Relaxed structures: Fm-3m Be2C(111) on R-3m RbTbSe2(0001)

7 cells of Be2C(111) on 4 of RbTbSe2(0001), with [12-3] along [1-210]; the film is strained by +4.2% and +4.2% in the plane and −1.1% along its normal. The learned potential PET-MAD placed the film on the substrate, for up to three pairs of terminations. DFT then relaxed up to 6 Å on each side of the interface, with the rest of the substrate held and the rest of the film rigid, and the same atoms of each slab alone.

The interface (112 Be, 56 C, 12 Rb, 24 Se and 12 Tb atoms), relaxed in r2SCAN+rVV10:
216
Lattice="-8.4301 0 0 4.2151 -7.3007 0 0 0 57.6" pbc="T T F"
Rb -2.127 -3.666 6.65
Rb -4.235 -0.016 6.65
Se -4.225 -4.873 8.764
Se 0.007 -4.864 8.755
Se -6.332 -1.223 8.764
Se -2.101 -1.214 8.755
Tb -2.128 -6.096 10.317
Tb 2.121 -6.079 10.302
Tb -4.236 -2.446 10.317
Tb 0.014 -2.428 10.302
Se -2.107 -3.65 11.873
Se 2.108 -3.65 11.873
Se -4.215 0 11.873
Se 0 0 11.873
Rb -4.215 -4.867 14.258
Rb 0 -4.867 14.258
Rb -6.323 -1.217 14.258
Rb -2.107 -1.217 14.258
Se -2.108 -6.084 16.643
Se 2.107 -6.084 16.643
Se -4.215 -2.434 16.643
Se 0 -2.434 16.643
Tb -2.107 -3.65 18.208
Tb 2.108 -3.65 18.208
Tb -4.215 0 18.208
Tb 0 0 18.208
Se -4.215 -4.867 19.773
Se 0 -4.867 19.773
Se -6.323 -1.217 19.773
Se -2.107 -1.217 19.773
Rb -2.108 -6.084 22.158
Rb 2.107 -6.084 22.158
Rb -4.215 -2.434 22.158
Rb 0 -2.434 22.158
Se -4.196 -7.292 24.532
Se 0.009 -7.298 24.547
Se -6.302 -3.643 24.532
Se -2.098 -3.647 24.547
Tb -4.219 -4.872 26.101
Tb 0.036 -4.847 26.101
Tb -6.329 -1.222 26.102
Tb -2.072 -1.196 26.101
Se -2.108 -6.089 27.658
Se 2.144 -6.061 27.672
Se -4.221 -2.434 27.659
Se 0.032 -2.413 27.671
Rb 0.036 -7.283 29.696
Rb -2.098 -3.643 29.677
Be 1.761 -5.968 32.74
Be -6.092 -2.853 32.718
Be -0.06 -0.76 32.714
Be -1.289 -7.023 32.783
Be -3.692 -4.945 32.751
Be -0.645 -3.894 32.776
Be -3.076 -1.808 32.779
C -3.078 -6.674 33.202
C -0.063 -5.631 33.188
C -5.482 -4.588 33.204
C -2.472 -3.546 33.189
C 0.539 -2.503 33.199
C -4.883 -1.457 33.189
C -1.871 -0.416 33.19
Be 3.553 -6.337 33.835
Be -1.881 -5.277 33.832
Be 1.159 -4.238 33.836
Be -4.295 -3.203 33.829
Be -1.256 -2.146 33.823
Be -6.7 -1.126 33.832
Be -3.673 -0.057 33.822
Be -3.072 -6.676 35.084
Be -0.065 -5.629 35.082
Be -5.479 -4.592 35.086
Be -2.473 -3.539 35.079
Be 0.537 -2.505 35.084
Be -4.88 -1.456 35.079
Be -1.873 -0.418 35.082
C 3.549 -6.328 35.699
C -1.87 -5.282 35.697
C 1.14 -4.242 35.699
C -4.278 -3.196 35.697
C -1.269 -2.154 35.696
C -6.687 -1.112 35.698
C -3.677 -0.067 35.695
Be -1.267 -7.022 36.329
Be 1.742 -5.979 36.329
Be -3.674 -4.935 36.329
Be -0.668 -3.893 36.329
Be -6.084 -2.849 36.328
Be -3.076 -1.807 36.329
Be -0.065 -0.763 36.329
Be 3.549 -6.327 37.54
Be -1.87 -5.284 37.54
Be 1.141 -4.241 37.54
Be -4.279 -3.198 37.54
Be -1.268 -2.155 37.54
Be -6.687 -1.112 37.54
Be -3.677 -0.069 37.54
C -1.267 -7.021 38.17
C 1.743 -5.978 38.17
C -3.676 -4.935 38.17
C -0.665 -3.892 38.17
C -6.085 -2.849 38.17
C -3.074 -1.806 38.17
C -0.063 -0.763 38.17
Be -3.075 -6.674 38.799
Be -0.064 -5.632 38.799
Be -5.484 -4.589 38.799
Be -2.473 -3.546 38.799
Be 0.538 -2.503 38.799
Be -4.881 -1.46 38.799
Be -1.871 -0.417 38.799
Be -1.268 -7.022 40.01
Be 1.743 -5.979 40.01
Be -3.677 -4.936 40.01
Be -0.666 -3.893 40.01
Be -6.085 -2.85 40.01
Be -3.075 -1.807 40.01
Be -0.064 -0.764 40.01
C -3.074 -6.673 40.64
C -0.063 -5.63 40.64
C -5.483 -4.588 40.64
C -2.472 -3.545 40.64
C 0.539 -2.502 40.64
C -4.88 -1.459 40.64
C -1.87 -0.416 40.64
Be 3.549 -6.327 41.269
Be -1.871 -5.284 41.269
Be 1.14 -4.241 41.269
Be -4.279 -3.198 41.269
Be -1.269 -2.155 41.269
Be -6.688 -1.112 41.269
Be -3.677 -0.069 41.269
Be -3.074 -6.674 42.48
Be -0.064 -5.631 42.48
Be -5.483 -4.588 42.48
Be -2.472 -3.545 42.48
Be 0.538 -2.502 42.48
Be -4.881 -1.459 42.48
Be -1.87 -0.416 42.48
C 3.55 -6.326 43.11
C -1.87 -5.283 43.11
C 1.141 -4.24 43.11
C -4.278 -3.197 43.11
C -1.268 -2.154 43.11
C -6.687 -1.111 43.11
C -3.676 -0.068 43.11
Be -1.269 -7.022 43.739
Be 1.742 -5.979 43.739
Be -3.677 -4.936 43.739
Be -0.666 -3.893 43.739
Be -6.086 -2.85 43.739
Be -3.075 -1.807 43.739
Be -0.064 -0.764 43.739
Be 3.549 -6.327 44.95
Be -1.87 -5.284 44.95
Be 1.141 -4.241 44.95
Be -4.279 -3.198 44.95
Be -1.268 -2.155 44.95
Be -6.687 -1.112 44.95
Be -3.677 -0.069 44.95
C -1.267 -7.021 45.58
C 1.743 -5.978 45.58
C -3.676 -4.935 45.58
C -0.665 -3.892 45.58
C -6.085 -2.849 45.58
C -3.074 -1.806 45.58
C -0.063 -0.763 45.58
Be -3.075 -6.674 46.209
Be -0.064 -5.632 46.209
Be -5.484 -4.589 46.209
Be -2.473 -3.546 46.209
Be 0.538 -2.503 46.209
Be -4.881 -1.46 46.209
Be -1.871 -0.417 46.209
Be -1.268 -7.022 47.417
Be 1.742 -5.979 47.417
Be -3.677 -4.936 47.417
Be -0.666 -3.893 47.417
Be -6.085 -2.85 47.417
Be -3.075 -1.807 47.417
Be -0.064 -0.764 47.417
C -3.075 -6.673 48.037
C -0.064 -5.63 48.037
C -5.483 -4.588 48.037
C -2.472 -3.545 48.037
C 0.538 -2.502 48.037
C -4.881 -1.459 48.037
C -1.87 -0.416 48.037
Be 3.549 -6.326 48.673
Be -1.87 -5.284 48.673
Be 1.14 -4.24 48.673
Be -4.279 -3.198 48.673
Be -1.268 -2.155 48.673
Be -6.688 -1.112 48.673
Be -3.677 -0.069 48.673
Be -3.074 -6.674 49.903
Be -0.063 -5.631 49.903
Be -5.483 -4.588 49.903
Be -2.472 -3.545 49.903
Be 0.539 -2.502 49.903
Be -4.88 -1.46 49.903
Be -1.87 -0.416 49.903
C 3.549 -6.326 50.528
C -1.871 -5.283 50.528
C 1.14 -4.24 50.528
C -4.279 -3.197 50.528
C -1.268 -2.154 50.528
C -6.688 -1.111 50.528
C -3.677 -0.069 50.528
Be -1.268 -7.023 50.968
Be 1.742 -5.98 50.968
Be -3.677 -4.937 50.968
Be -0.666 -3.894 50.968
Be -6.086 -2.851 50.968
Be -3.075 -1.808 50.968
Be -0.064 -0.765 50.968

The strained slab of Fm-3m Be2C(111) alone (112 Be and 56 C atoms), relaxed in r2SCAN+rVV10:
168
Lattice="-8.4301 0 0 4.2151 -7.3007 0 0 0 32" pbc="T T F"
Be -1.26 -7.02 6.878
Be 1.751 -5.977 6.878
Be -3.668 -4.934 6.878
Be -0.658 -3.891 6.878
Be -6.077 -2.848 6.878
Be -3.066 -1.805 6.878
Be -0.055 -0.762 6.878
C -3.066 -6.672 7.321
C -0.056 -5.629 7.321
C -5.475 -4.586 7.321
C -2.464 -3.543 7.321
C 0.546 -2.501 7.321
C -4.873 -1.458 7.321
C -1.862 -0.415 7.321
Be 3.557 -6.325 7.955
Be -1.862 -5.282 7.955
Be 1.149 -4.239 7.955
Be -4.271 -3.196 7.955
Be -1.26 -2.153 7.955
Be -6.679 -1.11 7.955
Be -3.669 -0.067 7.955
Be -3.066 -6.673 9.208
Be -0.056 -5.63 9.208
Be -5.475 -4.587 9.208
Be -2.464 -3.544 9.208
Be 0.546 -2.501 9.208
Be -4.873 -1.458 9.208
Be -1.862 -0.415 9.208
C 3.557 -6.325 9.823
C -1.862 -5.282 9.823
C 1.148 -4.239 9.823
C -4.271 -3.196 9.823
C -1.26 -2.153 9.823
C -6.679 -1.11 9.823
C -3.669 -0.067 9.823
Be -1.26 -7.021 10.454
Be 1.75 -5.977 10.454
Be -3.669 -4.935 10.454
Be -0.658 -3.892 10.454
Be -6.077 -2.849 10.454
Be -3.067 -1.806 10.454
Be -0.056 -0.763 10.454
Be 3.557 -6.325 11.666
Be -1.862 -5.282 11.666
Be 1.148 -4.239 11.666
Be -4.271 -3.197 11.666
Be -1.26 -2.154 11.666
Be -6.68 -1.111 11.666
Be -3.669 -0.068 11.666
C -1.26 -7.02 12.296
C 1.751 -5.977 12.296
C -3.668 -4.934 12.296
C -0.658 -3.891 12.296
C -6.077 -2.848 12.296
C -3.066 -1.805 12.296
C -0.055 -0.762 12.296
Be -3.067 -6.673 12.925
Be -0.057 -5.63 12.925
Be -5.476 -4.588 12.925
Be -2.465 -3.545 12.925
Be 0.546 -2.502 12.925
Be -4.874 -1.459 12.925
Be -1.863 -0.416 12.925
Be -1.26 -7.021 14.136
Be 1.75 -5.978 14.136
Be -3.669 -4.935 14.136
Be -0.658 -3.892 14.136
Be -6.078 -2.849 14.136
Be -3.067 -1.806 14.136
Be -0.056 -0.763 14.136
C -3.066 -6.672 14.765
C -0.056 -5.629 14.765
C -5.475 -4.586 14.765
C -2.464 -3.543 14.765
C 0.547 -2.501 14.765
C -4.873 -1.458 14.765
C -1.862 -0.415 14.765
Be 3.556 -6.326 15.395
Be -1.863 -5.283 15.395
Be 1.148 -4.24 15.395
Be -4.272 -3.197 15.395
Be -1.261 -2.154 15.395
Be -6.68 -1.111 15.395
Be -3.669 -0.068 15.395
Be -3.067 -6.673 16.606
Be -0.056 -5.63 16.606
Be -5.475 -4.587 16.606
Be -2.465 -3.544 16.606
Be 0.546 -2.501 16.606
Be -4.873 -1.458 16.606
Be -1.863 -0.415 16.606
C 3.557 -6.325 17.236
C -1.862 -5.282 17.236
C 1.149 -4.239 17.236
C -4.271 -3.196 17.236
C -1.26 -2.153 17.236
C -6.679 -1.11 17.236
C -3.668 -0.067 17.236
Be -1.261 -7.021 17.865
Be 1.75 -5.978 17.865
Be -3.669 -4.935 17.865
Be -0.659 -3.892 17.865
Be -6.078 -2.849 17.865
Be -3.067 -1.806 17.865
Be -0.057 -0.763 17.865
Be 3.557 -6.325 19.076
Be -1.862 -5.282 19.076
Be 1.148 -4.239 19.076
Be -4.271 -3.197 19.076
Be -1.26 -2.154 19.076
Be -6.68 -1.111 19.076
Be -3.669 -0.068 19.076
C -1.26 -7.02 19.706
C 1.751 -5.977 19.706
C -3.668 -4.934 19.706
C -0.658 -3.891 19.706
C -6.077 -2.848 19.706
C -3.066 -1.805 19.706
C -0.055 -0.762 19.706
Be -3.067 -6.673 20.335
Be -0.057 -5.63 20.335
Be -5.476 -4.588 20.335
Be -2.465 -3.545 20.335
Be 0.546 -2.502 20.335
Be -4.874 -1.459 20.335
Be -1.863 -0.416 20.335
Be -1.261 -7.021 21.543
Be 1.75 -5.978 21.543
Be -3.669 -4.935 21.543
Be -0.658 -3.892 21.543
Be -6.078 -2.849 21.543
Be -3.067 -1.806 21.543
Be -0.056 -0.763 21.543
C -3.067 -6.672 22.162
C -0.056 -5.629 22.162
C -5.475 -4.587 22.162
C -2.465 -3.543 22.162
C 0.546 -2.501 22.162
C -4.873 -1.458 22.162
C -1.862 -0.415 22.162
Be 3.557 -6.325 22.799
Be -1.863 -5.282 22.799
Be 1.148 -4.239 22.799
Be -4.271 -3.196 22.799
Be -1.261 -2.154 22.799
Be -6.68 -1.111 22.799
Be -3.669 -0.068 22.799
Be -3.066 -6.673 24.028
Be -0.055 -5.63 24.028
Be -5.475 -4.587 24.028
Be -2.464 -3.544 24.028
Be 0.547 -2.501 24.028
Be -4.873 -1.458 24.028
Be -1.862 -0.415 24.028
C 3.557 -6.325 24.654
C -1.863 -5.282 24.654
C 1.148 -4.239 24.654
C -4.271 -3.196 24.654
C -1.261 -2.153 24.654
C -6.68 -1.11 24.654
C -3.669 -0.067 24.654
Be -1.261 -7.021 25.094
Be 1.75 -5.979 25.094
Be -3.669 -4.935 25.094
Be -0.659 -3.893 25.094
Be -6.078 -2.85 25.094
Be -3.067 -1.807 25.094
Be -0.056 -0.764 25.094
